Relaxed structures from a DFT study of Hf(NMe2)4 adsorbed on bare C54-TiSi2(001)

They can include metastable forms and reference structures, such as a clean host or a free molecule. Learned potentials proposed many of the starting structures, and made any amorphous part.

A slab (8 C, 24 H, 1 Hf, 4 N, 64 Si and 32 Ti atoms), relaxed in r2SCAN+rVV10 with the first 48 atoms held:
133
Lattice="12.5473 0 0 -1.763 12.492 0 0 0 30" pbc="T T F"
Si 4.962 0.254 5
Ti 2.242 0.781 5
Si 12.07 1.307 5
Si 9.447 1.816 5
Ti 6.727 2.342 5
Si 4.008 2.869 5
Si 1.384 3.377 5
Ti 11.212 3.904 5
Si 8.493 4.43 5
Si 5.869 4.939 5
Ti 3.15 5.465 5
Si 0.43 5.992 5
Si 10.354 6.5 5
Ti 7.635 7.027 5
Si 4.915 7.553 5
Si 2.292 8.062 5
Ti -0.428 8.588 5
Si 9.4 9.115 5
Si 6.776 9.623 5
Ti 4.057 10.15 5
Si 1.337 10.676 5
Si -1.286 11.184 5
Ti 8.542 11.711 5
Si 5.822 12.238 5
Ti 0 0 7.127
Si 9.828 0.527 7.127
Si 7.204 1.035 7.127
Ti 4.485 1.562 7.127
Si 1.765 2.088 7.127
Si 11.689 2.596 7.127
Ti 8.97 3.123 7.127
Si 6.25 3.65 7.127
Si 3.627 4.158 7.127
Ti 0.907 4.684 7.127
Si 10.735 5.211 7.127
Si 8.112 5.719 7.127
Ti 5.392 6.246 7.127
Si 2.673 6.773 7.127
Si 0.049 7.281 7.127
Ti 9.877 7.808 7.127
Si 7.157 8.334 7.127
Si 4.534 8.842 7.127
Ti 1.815 9.369 7.127
Si -0.905 9.896 7.127
Si 9.019 10.404 7.127
Ti 6.299 10.931 7.127
Si 3.58 11.457 7.127
Si 0.956 11.965 7.127
Ti 6.283 0.002 9.244
Si 9.882 4.188 9.238
Si 4.479 5.181 9.238
Ti 8.079 9.367 9.244
Si 3.538 0.569 9.267
Si 0.908 1.081 9.289
Ti 10.752 1.558 9.341
Si 8.066 2.052 9.254
Si 5.421 2.541 9.287
Ti 2.694 3.128 9.267
Ti -0.88 6.24 9.266
Si 8.94 6.829 9.287
Si 6.296 7.317 9.254
Ti 3.61 7.81 9.341
Si 0.906 8.288 9.288
Si 10.823 8.8 9.268
Si 5.355 9.944 9.281
Si 2.716 10.441 9.25
Ti 0.026 10.93 9.308
Si 9.883 11.42 9.25
Si 7.244 11.916 9.281
Si -0.023 3.67 9.36
Ti 7.181 4.684 9.352
Si 1.838 5.699 9.361
Si 10.181 3.069 11.327
Si 4.181 6.3 11.328
Si 11.248 0.016 11.362
Ti 8.574 0.715 11.372
Si 3.271 1.848 11.366
Si 7.674 3.13 11.404
Ti 5.07 3.894 11.375
Ti 9.292 5.474 11.375
Si 6.687 6.239 11.404
Si 11.09 7.521 11.366
Ti 5.788 8.654 11.372
Si 3.114 9.352 11.362
Si 0.558 9.503 11.367
Ti 10.403 10.103 11.388
Ti 2.195 11.758 11.388
Si -0.506 12.357 11.367
Si 5.854 1.19 11.471
Si 2.318 4.329 11.488
Si -0.503 5.038 11.486
Si 8.508 8.179 11.471
Si 7.7 10.552 11.467
Si 4.899 11.309 11.466
Ti 0.447 2.365 11.605
Ti 1.367 7.003 11.605
N 0.351 2.41 13.715
N 1.462 6.954 13.717
H 4.165 4.701 13.801
H 10.187 4.663 13.789
H 10.782 2.601 13.86
Hf 0.905 4.683 13.942
H 3.577 6.761 13.861
H 2.361 1.806 14.077
H -0.548 7.561 14.077
H 1.163 0.5 14.177
H 11.401 0.974 14.176
H 2.961 8.389 14.177
H 0.651 8.866 14.178
C 11.603 2.047 14.314
C 2.757 7.316 14.315
C 1.349 1.561 14.396
C 0.464 7.805 14.397
H 4.391 3.277 14.845
C 3.976 4.297 14.802
C 10.374 5.064 14.792
H 9.956 6.083 14.84
N 2.561 4.3 15.1
N 11.79 5.063 15.089
H 11.599 2.261 15.392
H 2.761 7.103 15.393
H 1.282 1.687 15.482
H 9.805 4.443 15.501
H 4.548 4.912 15.514
H 0.531 7.678 15.484
C 2.364 3.837 16.464
C -0.559 5.524 16.453
H 2.881 2.882 16.635
H 11.466 6.475 16.629
H 1.307 3.671 16.688
H 0.498 5.695 16.673
H 2.756 4.557 17.199
H 11.606 4.799 17.189

A slab (8 C, 24 H, 1 Hf, 4 N, 64 Si and 32 Ti atoms), relaxed in r2SCAN+rVV10 with the first 48 atoms held:
133
Lattice="12.5473 0 0 -1.763 12.492 0 0 0 30" pbc="T T F"
Si 4.962 0.254 5
Ti 2.242 0.781 5
Si 12.07 1.307 5
Si 9.447 1.816 5
Ti 6.727 2.342 5
Si 4.008 2.869 5
Si 1.384 3.377 5
Ti 11.212 3.904 5
Si 8.493 4.43 5
Si 5.869 4.939 5
Ti 3.15 5.465 5
Si 0.43 5.992 5
Si 10.354 6.5 5
Ti 7.635 7.027 5
Si 4.915 7.553 5
Si 2.292 8.062 5
Ti -0.428 8.588 5
Si 9.4 9.115 5
Si 6.776 9.623 5
Ti 4.057 10.15 5
Si 1.337 10.676 5
Si -1.286 11.184 5
Ti 8.542 11.711 5
Si 5.822 12.238 5
Ti 0 0 7.127
Si 9.828 0.527 7.127
Si 7.204 1.035 7.127
Ti 4.485 1.562 7.127
Si 1.765 2.088 7.127
Si 11.689 2.596 7.127
Ti 8.97 3.123 7.127
Si 6.25 3.65 7.127
Si 3.627 4.158 7.127
Ti 0.907 4.684 7.127
Si 10.735 5.211 7.127
Si 8.112 5.719 7.127
Ti 5.392 6.246 7.127
Si 2.673 6.773 7.127
Si 0.049 7.281 7.127
Ti 9.877 7.808 7.127
Si 7.157 8.334 7.127
Si 4.534 8.842 7.127
Ti 1.815 9.369 7.127
Si -0.905 9.896 7.127
Si 9.019 10.404 7.127
Ti 6.299 10.931 7.127
Si 3.58 11.457 7.127
Si 0.956 11.965 7.127
Ti 2.706 3.124 9.244
Si 6.304 7.312 9.238
Si 0.902 8.304 9.238
Ti 4.501 12.491 9.245
Si 3.54 0.575 9.281
Si 0.901 1.072 9.25
Ti 10.758 1.562 9.308
Si 8.068 2.051 9.251
Si 5.429 2.548 9.281
Si -0.039 3.692 9.268
Si 9.878 4.205 9.289
Ti 7.175 4.682 9.34
Si 4.488 5.175 9.254
Si 1.844 5.663 9.286
Ti -0.883 6.252 9.267
Ti 8.089 9.364 9.265
Si 5.363 9.951 9.288
Si 2.719 10.44 9.254
Ti 0.032 10.933 9.342
Si 9.876 11.411 9.288
Si 7.246 11.923 9.268
Si 8.947 6.793 9.36
Ti 3.603 7.807 9.352
Si 10.808 8.822 9.361
Si 6.605 6.192 11.326
Si 0.604 9.421 11.328
Si 11.29 0.135 11.367
Ti 8.589 0.735 11.388
Ti 0.381 2.389 11.388
Si 10.227 2.99 11.368
Si 7.671 3.14 11.363
Ti 4.997 3.839 11.372
Si -0.306 4.971 11.367
Si 4.098 6.254 11.404
Ti 1.493 7.016 11.374
Ti 5.716 8.598 11.376
Si 3.111 9.362 11.404
Si 7.515 10.644 11.366
Ti 2.21 11.777 11.372
Si -0.465 12.475 11.362
Si 5.884 1.184 11.466
Si 3.086 1.94 11.466
Si 2.277 4.313 11.471
Si 11.289 7.453 11.49
Si 8.468 8.164 11.483
Si 4.931 11.303 11.472
Ti 9.415 5.49 11.605
Ti 10.338 10.128 11.604
N 9.313 5.541 13.716
N 10.436 10.081 13.715
H 0.58 7.811 13.819
H 6.602 7.793 13.771
H 7.198 5.736 13.862
Hf 9.866 7.812 13.942
H 0.003 9.875 13.86
H 11.322 4.933 14.076
H 8.43 10.7 14.078
H 10.122 3.629 14.179
H 7.812 4.108 14.177
H -0.604 11.507 14.173
H 9.638 11.998 14.178
C 8.018 5.18 14.315
C -0.814 10.436 14.313
C 10.31 4.69 14.397
C 9.444 10.938 14.397
C 0.383 7.42 14.824
C 6.784 8.206 14.771
H 6.37 9.228 14.803
H 0.796 6.399 14.881
N -1.034 7.428 15.111
N 8.197 8.202 15.078
H 8.015 5.392 15.393
H -0.812 10.224 15.391
H 10.245 4.818 15.483
H 6.207 7.597 15.483
H 0.951 8.042 15.534
H 9.512 10.811 15.483
C 8.386 8.67 16.441
C 11.302 6.973 16.475
H 7.869 9.627 16.605
H -0.728 6.02 16.658
H 10.243 6.807 16.688
H 9.442 8.835 16.671
H -0.863 7.698 17.212
H 7.989 7.954 17.177

A slab (8 C, 24 H, 1 Hf, 4 N, 64 Si and 32 Ti atoms), relaxed in r2SCAN+rVV10 with the first 48 atoms held:
133
Lattice="12.5473 0 0 -1.763 12.492 0 0 0 30" pbc="T T F"
Si 4.962 0.254 5
Ti 2.242 0.781 5
Si 12.07 1.307 5
Si 9.447 1.816 5
Ti 6.727 2.342 5
Si 4.008 2.869 5
Si 1.384 3.377 5
Ti 11.212 3.904 5
Si 8.493 4.43 5
Si 5.869 4.939 5
Ti 3.15 5.465 5
Si 0.43 5.992 5
Si 10.354 6.5 5
Ti 7.635 7.027 5
Si 4.915 7.553 5
Si 2.292 8.062 5
Ti -0.428 8.588 5
Si 9.4 9.115 5
Si 6.776 9.623 5
Ti 4.057 10.15 5
Si 1.337 10.676 5
Si -1.286 11.184 5
Ti 8.542 11.711 5
Si 5.822 12.238 5
Ti 0 0 7.127
Si 9.828 0.527 7.127
Si 7.204 1.035 7.127
Ti 4.485 1.562 7.127
Si 1.765 2.088 7.127
Si 11.689 2.596 7.127
Ti 8.97 3.123 7.127
Si 6.25 3.65 7.127
Si 3.627 4.158 7.127
Ti 0.907 4.684 7.127
Si 10.735 5.211 7.127
Si 8.112 5.719 7.127
Ti 5.392 6.246 7.127
Si 2.673 6.773 7.127
Si 0.049 7.281 7.127
Ti 9.877 7.808 7.127
Si 7.157 8.334 7.127
Si 4.534 8.842 7.127
Ti 1.815 9.369 7.127
Si -0.905 9.896 7.127
Si 9.019 10.404 7.127
Ti 6.299 10.931 7.127
Si 3.58 11.457 7.127
Si 0.956 11.965 7.127
Ti 10.747 1.561 9.244
Si 5.384 2.636 9.248
Si 0.007 3.611 9.248
Ti 7.191 4.686 9.245
Si 10.791 8.867 9.239
Si 5.386 9.869 9.239
Ti 6.281 0.001 9.344
Si 3.576 0.482 9.291
Si 0.946 0.995 9.264
Si 8.025 2.138 9.281
Ti 2.696 3.123 9.31
Si 9.914 4.109 9.281
Si 4.447 5.251 9.264
Si 1.816 5.764 9.291
Ti 11.659 6.245 9.344
Si 8.974 6.736 9.254
Si 6.329 7.224 9.284
Ti 3.602 7.816 9.269
Ti 0.027 10.921 9.269
Si 9.847 11.516 9.283
Si 7.203 12.002 9.254
Si 0.884 8.353 9.361
Ti 8.088 9.369 9.353
Si 2.745 10.385 9.361
Si 11.089 7.761 11.339
Si 5.089 10.978 11.336
Ti 8.454 0.847 11.371
Si 5.787 1.55 11.357
Si 3.231 1.698 11.374
Ti 0.525 2.296 11.388
Ti 4.867 3.951 11.387
Si 2.163 4.548 11.374
Si -0.394 4.697 11.356
Ti 9.485 5.4 11.371
Si 4.177 6.525 11.354
Si 8.585 7.814 11.403
Ti 5.979 8.573 11.368
Ti 10.194 10.165 11.364
Si 7.591 10.925 11.404
Si -0.548 12.212 11.355
Si 11.176 0.369 11.47
Si 10.369 2.739 11.47
Si 7.571 3.507 11.47
Si 6.763 5.877 11.472
Si 3.236 9.043 11.489
Si 0.394 9.696 11.491
Ti 1.37 7.055 11.606
Ti 2.261 11.684 11.606
N 1.284 7.105 13.718
N 2.362 11.635 13.717
H 4.797 8.059 13.847
H -0.814 7.411 13.925
H -1.145 10.735 13.866
H 4.459 11.319 13.912
H 5.713 0.526 14.03
H -0.297 5.712 14.022
H 3.276 6.426 14.04
Hf 1.82 9.369 13.96
H 0.378 12.337 14.038
H 3.402 1.055 14.297
H 2.03 5.197 14.287
C -0.028 6.746 14.286
C 3.677 11.982 14.283
C 2.27 6.261 14.421
C 1.384 12.486 14.424
C 4.769 8.48 14.859
H 5.566 9.237 14.944
H 10.62 9.523 14.914
C -1.126 10.279 14.862
N 3.47 9.049 15.143
N 0.168 9.696 15.137
H -0.005 6.806 15.381
H 3.659 11.909 15.377
H 2.269 6.481 15.498
H 1.379 12.259 15.498
H 5.02 7.666 15.556
H -1.38 11.069 15.587
C 0.17 9.155 16.487
C 3.463 9.568 16.502
H -0.708 8.516 16.657
H 1.056 8.543 16.678
H 2.578 10.18 16.698
H 4.341 10.204 16.685
H 3.486 8.76 17.25
H 0.143 9.953 17.246

A slab (8 C, 24 H, 1 Hf, 4 N, 64 Si and 32 Ti atoms), relaxed in rev-vdW-DF2 with the first 48 atoms held:
133
Lattice="12.6175 0 0 -1.7729 12.5619 0 0 0 30.168" pbc="T T F"
Si 4.99 0.255 5.028
Ti 2.255 0.785 5.028
Si 12.138 1.314 5.028
Si 9.5 1.826 5.028
Ti 6.765 2.355 5.028
Si 4.03 2.885 5.028
Si 1.392 3.396 5.028
Ti 11.275 3.926 5.028
Si 8.541 4.455 5.028
Si 5.902 4.967 5.028
Ti 3.168 5.496 5.028
Si 0.432 6.026 5.028
Si 10.412 6.536 5.028
Ti 7.678 7.066 5.028
Si 4.942 7.595 5.028
Si 2.305 8.107 5.028
Ti -0.43 8.636 5.028
Si 9.453 9.166 5.028
Si 6.814 9.677 5.028
Ti 4.08 10.207 5.028
Si 1.344 10.736 5.028
Si -1.293 11.247 5.028
Ti 8.59 11.777 5.028
Si 5.855 12.306 5.028
Ti 0 0 7.167
Si 9.883 0.53 7.167
Si 7.244 1.041 7.167
Ti 4.51 1.571 7.167
Si 1.775 2.1 7.167
Si 11.755 2.611 7.167
Ti 9.02 3.141 7.167
Si 6.285 3.67 7.167
Si 3.647 4.181 7.167
Ti 0.912 4.71 7.167
Si 10.795 5.24 7.167
Si 8.157 5.751 7.167
Ti 5.422 6.281 7.167
Si 2.688 6.811 7.167
Si 0.049 7.322 7.167
Ti 9.932 7.852 7.167
Si 7.197 8.381 7.167
Si 4.559 8.892 7.167
Ti 1.825 9.421 7.167
Si -0.91 9.951 7.167
Si 9.069 10.462 7.167
Ti 6.334 10.992 7.167
Si 3.6 11.521 7.167
Si 0.961 12.032 7.167
Ti 6.3 -0.001 9.299
Si 3.568 0.574 9.33
Si 0.903 1.068 9.305
Si 8.117 2.072 9.305
Si 5.453 2.566 9.33
Ti 2.721 3.141 9.299
Si -0.031 3.706 9.319
Si 9.929 4.222 9.345
Si 4.515 5.214 9.306
Si 1.851 5.697 9.333
Ti -0.884 6.284 9.317
Si 6.334 7.348 9.289
Si 0.914 8.352 9.288
Ti 8.132 9.417 9.318
Si 5.397 10.005 9.333
Si 2.733 10.488 9.306
Si 9.936 11.48 9.345
Si 7.278 11.994 9.319
Ti 10.819 1.57 9.351
Ti 7.214 4.71 9.384
Si 9.008 6.829 9.409
Ti 3.624 7.851 9.395
Si 10.858 8.873 9.409
Ti 0.034 10.992 9.384
Si 11.34 0.152 11.437
Ti 8.625 0.749 11.443
Ti 0.396 2.391 11.443
Si 10.298 2.987 11.436
Si 7.714 3.185 11.43
Ti 5.021 3.874 11.425
Si -0.325 4.981 11.433
Si 6.656 6.219 11.392
Ti 1.483 7.053 11.426
Ti 5.766 8.65 11.425
Si 0.593 9.483 11.39
Si 7.574 10.721 11.434
Ti 2.228 11.828 11.425
Si -0.467 12.516 11.43
Si 5.886 1.206 11.524
Si 3.135 1.934 11.524
Si 2.28 4.35 11.532
Si 4.119 6.316 11.467
Si 11.333 7.498 11.539
Si 8.535 8.203 11.542
Si 3.131 9.387 11.468
Si 4.968 11.352 11.533
Ti 9.474 5.519 11.66
Ti 10.394 10.182 11.66
N 9.372 5.555 13.777
H 0.592 7.838 13.789
H 6.675 7.872 13.801
N 10.507 10.141 13.777
H 7.249 5.77 13.917
H 0.014 9.927 13.912
Hf 9.943 7.847 13.99
H 11.389 4.932 14.126
H 8.491 10.763 14.13
H 10.172 3.627 14.236
H 7.853 4.126 14.238
H -0.592 11.57 14.238
H 9.707 12.068 14.242
C 8.07 5.205 14.376
C -0.807 10.491 14.375
C 10.369 4.695 14.455
C 9.511 10.999 14.458
H 0.833 6.403 14.844
C 0.42 7.434 14.804
C 6.854 8.264 14.819
H 6.441 9.295 14.872
N -0.994 7.448 15.129
N 8.269 8.245 15.136
H 8.066 5.418 15.463
H 6.263 7.637 15.519
H 1.014 8.053 15.507
H -0.801 10.275 15.461
H 10.309 4.822 15.551
H 9.571 10.87 15.554
C 11.447 7.001 16.505
C 8.457 8.683 16.514
H -0.654 6.036 16.68
H 7.945 9.649 16.697
H 10.386 6.845 16.753
H 9.52 8.833 16.755
H -0.755 7.731 17.23
H 8.043 7.951 17.238

A slab (8 C, 24 H, 1 Hf, 4 N, 64 Si and 32 Ti atoms), relaxed in vdW-DF2 with the first 48 atoms held:
133
Lattice="12.8861 0 0 -1.8106 12.8293 0 0 0 30.81" pbc="T T F"
Si 5.096 0.261 5.135
Ti 2.303 0.802 5.135
Si 12.396 1.342 5.135
Si 9.702 1.865 5.135
Ti 6.909 2.405 5.135
Si 4.116 2.946 5.135
Si 1.421 3.468 5.135
Ti 11.515 4.009 5.135
Si 8.722 4.55 5.135
Si 6.028 5.072 5.135
Ti 3.235 5.613 5.135
Si 0.442 6.154 5.135
Si 10.634 6.676 5.135
Ti 7.841 7.217 5.135
Si 5.048 7.757 5.135
Si 2.354 8.28 5.135
Ti -0.44 8.82 5.135
Si 9.654 9.361 5.135
Si 6.959 9.883 5.135
Ti 4.166 10.424 5.135
Si 1.373 10.964 5.135
Si -1.321 11.486 5.135
Ti 8.773 12.027 5.135
Si 5.979 12.568 5.135
Ti 0 0 7.319
Si 10.093 0.541 7.319
Si 7.399 1.063 7.319
Ti 4.606 1.604 7.319
Si 1.813 2.144 7.319
Si 12.005 2.666 7.319
Ti 9.212 3.207 7.319
Si 6.419 3.749 7.319
Si 3.725 4.27 7.319
Ti 0.931 4.811 7.319
Si 11.025 5.352 7.319
Si 8.331 5.873 7.319
Ti 5.538 6.415 7.319
Si 2.745 6.956 7.319
Si 0.05 7.478 7.319
Ti 10.144 8.019 7.319
Si 7.35 8.559 7.319
Si 4.656 9.081 7.319
Ti 1.864 9.622 7.319
Si -0.929 10.163 7.319
Si 9.262 10.685 7.319
Ti 6.469 11.226 7.319
Si 3.677 11.766 7.319
Si 0.982 12.288 7.319
Si 3.796 0.507 9.498
Si 0.84 1.081 9.482
Ti 11.049 1.604 9.549
Si 8.371 2.126 9.481
Si 5.416 2.701 9.498
Si -0.025 3.778 9.456
Ti 7.354 4.817 9.512
Si 4.536 5.409 9.496
Si 1.892 5.811 9.497
Ti 11.976 6.426 9.513
Si 6.485 7.456 9.451
Ti 3.701 8.018 9.544
Si 0.917 8.581 9.451
Ti 8.311 9.611 9.513
Si 5.509 10.226 9.497
Si 2.865 10.628 9.496
Ti 0.047 11.22 9.511
Si 7.427 12.258 9.456
Ti 6.456 0.013 9.623
Ti 2.756 3.194 9.623
Si 10.072 4.292 9.59
Si 9.237 6.97 9.602
Si 11.05 9.068 9.601
Si 10.215 11.745 9.59
Si 2.281 0.686 11.403
Si 6.931 2.521 11.403
Ti 1.393 7.224 11.531
Ti 6.008 8.813 11.531
Ti 8.847 0.761 11.62
Ti 0.365 2.446 11.62
Ti 4.949 4.092 11.616
Si -0.549 4.879 11.563
Si 6.915 6.293 11.574
Si 0.487 9.746 11.573
Si 7.949 11.156 11.564
Ti 2.452 11.945 11.616
Si 11.819 0.167 11.683
Si 10.277 3.041 11.683
Si 4.411 6.643 11.719
Si 11.584 7.783 11.742
Si 8.702 8.256 11.746
Si 2.991 9.393 11.718
Si 1.914 4.71 11.824
Si 5.486 11.327 11.824
Ti 9.777 5.703 11.896
Ti 10.51 10.334 11.896
Si 6.302 0.47 12.585
Si 2.91 2.738 12.585
N 9.709 5.678 14.061
N 10.58 10.361 14.061
H 7.562 5.739 14.188
H 6.906 7.873 14.24
H 0.506 8.179 14.215
H -0.159 10.31 14.185
Hf 10.149 8.018 14.349
H 8.258 4.129 14.404
H 11.76 5.155 14.445
H 8.526 10.876 14.445
H -0.864 11.916 14.407
H 10.626 3.792 14.518
H 9.655 12.243 14.517
C 8.4 5.196 14.619
C -1 10.847 14.618
C 10.76 4.855 14.753
C 9.525 11.179 14.752
C 0.364 7.793 15.225
H 0.84 6.8 15.281
C 7.056 8.252 15.252
H 6.586 9.246 15.318
N -1.066 7.712 15.566
N 8.49 8.324 15.583
H 8.373 5.335 15.708
H -0.971 10.705 15.707
H 10.68 4.967 15.84
H 9.605 11.068 15.84
H 6.516 7.585 15.94
H 0.907 8.458 15.914
C 11.686 7.219 16.953
C 8.638 8.807 16.972
H -0.629 6.291 17.094
H 8.07 9.736 17.123
H 10.647 7.004 17.205
H 9.679 9.018 17.215
H -0.818 7.955 17.676
H 8.259 8.068 17.694

A slab (8 C, 24 H, 1 Hf, 4 N, 64 Si and 32 Ti atoms), relaxed in optB88-vdW with the first 48 atoms held:
133
Lattice="12.6778 0 0 -1.7814 12.6219 0 0 0 30.312" pbc="T T F"
Si 5.014 0.257 5.052
Ti 2.265 0.789 5.052
Si 12.195 1.321 5.052
Si 9.545 1.835 5.052
Ti 6.797 2.366 5.052
Si 4.05 2.899 5.052
Si 1.398 3.412 5.052
Ti 11.329 3.945 5.052
Si 8.581 4.476 5.052
Si 5.93 4.99 5.052
Ti 3.183 5.522 5.052
Si 0.434 6.054 5.052
Si 10.462 6.568 5.052
Ti 7.714 7.1 5.052
Si 4.966 7.632 5.052
Si 2.316 8.146 5.052
Ti -0.433 8.677 5.052
Si 9.498 9.21 5.052
Si 6.847 9.723 5.052
Ti 4.099 10.256 5.052
Si 1.351 10.787 5.052
Si -1.299 11.3 5.052
Ti 8.631 11.833 5.052
Si 5.883 12.365 5.052
Ti 0 0 7.201
Si 9.93 0.532 7.201
Si 7.279 1.046 7.201
Ti 4.532 1.578 7.201
Si 1.783 2.11 7.201
Si 11.811 2.623 7.201
Ti 9.063 3.156 7.201
Si 6.315 3.688 7.201
Si 3.665 4.201 7.201
Ti 0.916 4.733 7.201
Si 10.847 5.265 7.201
Si 8.196 5.779 7.201
Ti 5.448 6.311 7.201
Si 2.701 6.843 7.201
Si 0.049 7.357 7.201
Ti 9.98 7.889 7.201
Si 7.231 8.421 7.201
Si 4.581 8.934 7.201
Ti 1.834 9.466 7.201
Si -0.914 9.999 7.201
Si 9.113 10.512 7.201
Ti 6.364 11.045 7.201
Si 3.617 11.576 7.201
Si 0.966 12.089 7.201
Si 0.805 1.095 9.32
Si 8.258 2.061 9.32
Si -0.051 3.737 9.335
Si 4.494 5.304 9.341
Si 1.844 5.744 9.339
Ti 11.774 6.328 9.35
Si 6.374 7.357 9.313
Si 0.908 8.42 9.313
Ti 8.186 9.45 9.35
Si 5.438 10.033 9.339
Si 2.787 10.474 9.342
Si 7.332 12.04 9.335
Si 3.728 0.5 9.361
Ti 10.87 1.578 9.404
Si 5.335 2.656 9.361
Si 9.94 4.237 9.423
Ti 7.237 4.735 9.396
Si 9.062 6.846 9.434
Ti 3.641 7.889 9.363
Si 10.897 8.932 9.434
Ti 0.044 11.043 9.396
Si 10.019 11.541 9.423
Ti 6.349 0.017 9.464
Ti 2.714 3.139 9.464
Si 2.128 0.568 11.23
Si 6.936 2.588 11.23
Si -0.483 4.919 11.432
Si 6.746 6.21 11.405
Ti 1.393 7.105 11.42
Ti 5.888 8.672 11.42
Si 0.536 9.568 11.404
Si 7.765 10.859 11.432
Si 11.637 0.186 11.49
Ti 8.704 0.718 11.481
Ti 0.359 2.438 11.481
Si 10.103 2.97 11.49
Ti 4.894 4.035 11.466
Si 4.177 6.543 11.494
Si 11.375 7.614 11.546
Si 8.585 8.164 11.546
Si 3.105 9.235 11.495
Ti 2.388 11.742 11.466
Si 2.012 4.621 11.555
Si 5.27 11.157 11.555
Ti 9.598 5.604 11.714
Ti 10.361 10.174 11.714
Si 6.139 0.564 12.286
Si 2.924 2.591 12.286
N 9.503 5.585 13.822
H 6.74 7.816 13.844
H 0.544 7.964 13.84
N 10.457 10.195 13.821
H 7.366 5.701 13.905
H -0.083 10.08 13.903
H 8.031 4.07 14.147
Hf 9.981 7.89 14.057
H -0.748 11.711 14.146
H 11.533 5.043 14.228
H 8.428 10.736 14.229
H 10.372 3.692 14.289
H 9.589 12.088 14.288
C 8.193 5.142 14.355
C -0.909 10.638 14.353
C 10.519 4.761 14.524
C 9.443 11.02 14.523
H 0.84 6.564 14.916
C 0.397 7.578 14.861
C 6.888 8.203 14.864
H 6.446 9.217 14.918
N -1.015 7.556 15.208
N 8.301 8.224 15.21
H 8.148 5.294 15.447
H -0.864 10.486 15.445
H 6.306 7.554 15.545
H 0.98 8.227 15.54
H 10.422 4.877 15.615
H 9.54 10.905 15.615
C 11.514 7.106 16.59
C 8.453 8.676 16.591
H -0.618 6.161 16.759
H 10.463 6.921 16.846
H 9.503 8.862 16.845
H 7.907 9.621 16.76
H -0.764 7.849 17.305
H 8.054 7.934 17.308

The free adsorbate (8 C, 24 H, 1 Hf and 4 N atoms), relaxed in optB88-vdW:
37
pbc="F F F"
Hf -0.002 -0.001 -0.001
C -1.768 0.032 -2.457
N -1.762 0.242 -1.016
C -3.083 0.558 -0.503
H -2.45 -0.786 -2.751
H -2.087 0.939 -3.002
H -0.762 -0.233 -2.815
H -3.487 1.481 -0.956
H -3.048 0.701 0.584
H -3.807 -0.251 -0.713
C 2.311 -1.912 -1.027
N 0.925 -1.708 -0.645
C 0.124 -2.912 -0.816
H 2.402 -2.218 -2.086
H 2.885 -0.987 -0.896
H 2.789 -2.701 -0.419
H -0.925 -2.723 -0.547
H 0.487 -3.74 -0.18
H 0.138 -3.27 -1.862
C 1.087 2.66 -1.337
N 1.215 1.609 -0.344
C 2.359 1.818 0.532
H 0.213 2.481 -1.975
H 1.978 2.718 -1.988
H 0.964 3.654 -0.867
H 2.417 1.025 1.292
H 3.312 1.811 -0.029
H 2.298 2.784 1.065
C -0.727 1.063 2.735
N -0.379 -0.148 2.006
C -0.303 -1.308 2.874
H -0.751 1.932 2.059
H -1.722 0.985 3.21
H 0.003 1.286 3.535
H -0.03 -2.201 2.299
H 0.454 -1.174 3.669
H -1.268 -1.507 3.376

A slab (64 Si and 32 Ti atoms), relaxed in vdW-DF2 with the first 48 atoms held:
96
Lattice="12.8861 0 0 -1.8106 12.8293 0 0 0 30.81" pbc="T T F"
Si 5.096 0.261 5.135
Ti 2.303 0.802 5.135
Si 12.396 1.342 5.135
Si 9.702 1.865 5.135
Ti 6.909 2.405 5.135
Si 4.116 2.946 5.135
Si 1.421 3.468 5.135
Ti 11.515 4.009 5.135
Si 8.722 4.55 5.135
Si 6.028 5.072 5.135
Ti 3.235 5.613 5.135
Si 0.442 6.154 5.135
Si 10.634 6.676 5.135
Ti 7.841 7.217 5.135
Si 5.048 7.757 5.135
Si 2.354 8.28 5.135
Ti -0.44 8.82 5.135
Si 9.654 9.361 5.135
Si 6.959 9.883 5.135
Ti 4.166 10.424 5.135
Si 1.373 10.964 5.135
Si -1.321 11.486 5.135
Ti 8.773 12.027 5.135
Si 5.979 12.568 5.135
Ti 0 0 7.319
Si 10.093 0.541 7.319
Si 7.399 1.063 7.319
Ti 4.606 1.604 7.319
Si 1.813 2.144 7.319
Si 12.005 2.666 7.319
Ti 9.212 3.207 7.319
Si 6.419 3.749 7.319
Si 3.725 4.27 7.319
Ti 0.931 4.811 7.319
Si 11.025 5.352 7.319
Si 8.331 5.873 7.319
Ti 5.538 6.415 7.319
Si 2.745 6.956 7.319
Si 0.05 7.478 7.319
Ti 10.144 8.019 7.319
Si 7.35 8.559 7.319
Si 4.656 9.081 7.319
Ti 1.864 9.622 7.319
Si -0.929 10.163 7.319
Si 9.262 10.685 7.319
Ti 6.469 11.226 7.319
Si 3.677 11.766 7.319
Si 0.982 12.288 7.319
Si 3.799 0.496 9.498
Si 0.867 1.075 9.474
Si 8.345 2.132 9.474
Si 5.413 2.711 9.499
Si 0.002 3.748 9.461
Ti 7.379 4.806 9.515
Si 4.513 5.43 9.506
Si 1.912 5.82 9.542
Ti 11.974 6.401 9.531
Si 9.241 6.961 9.479
Si 6.478 7.427 9.496
Si 0.923 8.61 9.496
Si 11.046 9.076 9.479
Ti 8.313 9.636 9.53
Si 5.489 10.216 9.542
Si 2.888 10.606 9.506
Ti 0.022 11.231 9.515
Si 7.399 12.288 9.461
Ti 6.452 0.015 9.627
Ti 11.049 1.604 9.575
Ti 2.759 3.193 9.627
Si 10.095 4.207 9.555
Ti 3.701 8.018 9.564
Si 10.193 11.829 9.555
Si 2.314 0.679 11.394
Si 6.898 2.529 11.395
Ti 8.815 0.801 11.615
Ti 0.397 2.406 11.615
Ti 4.939 4.126 11.628
Si -0.567 4.77 11.612
Ti 9.78 5.688 11.611
Ti 1.195 7.193 11.561
Si 11.438 7.882 11.628
Si 8.85 8.155 11.628
Ti 6.206 8.844 11.561
Ti 10.508 10.349 11.611
Si 7.968 11.267 11.611
Ti 2.462 11.91 11.628
Si 11.804 0.117 11.744
Si 10.293 3.09 11.744
Si 7.078 6.226 11.665
Si 0.324 9.812 11.665
Si 4.65 6.72 11.775
Si 2.751 9.316 11.775
Si 1.899 4.72 11.881
Si 5.502 11.317 11.881
Si 6.285 0.459 12.565
Si 2.927 2.749 12.564
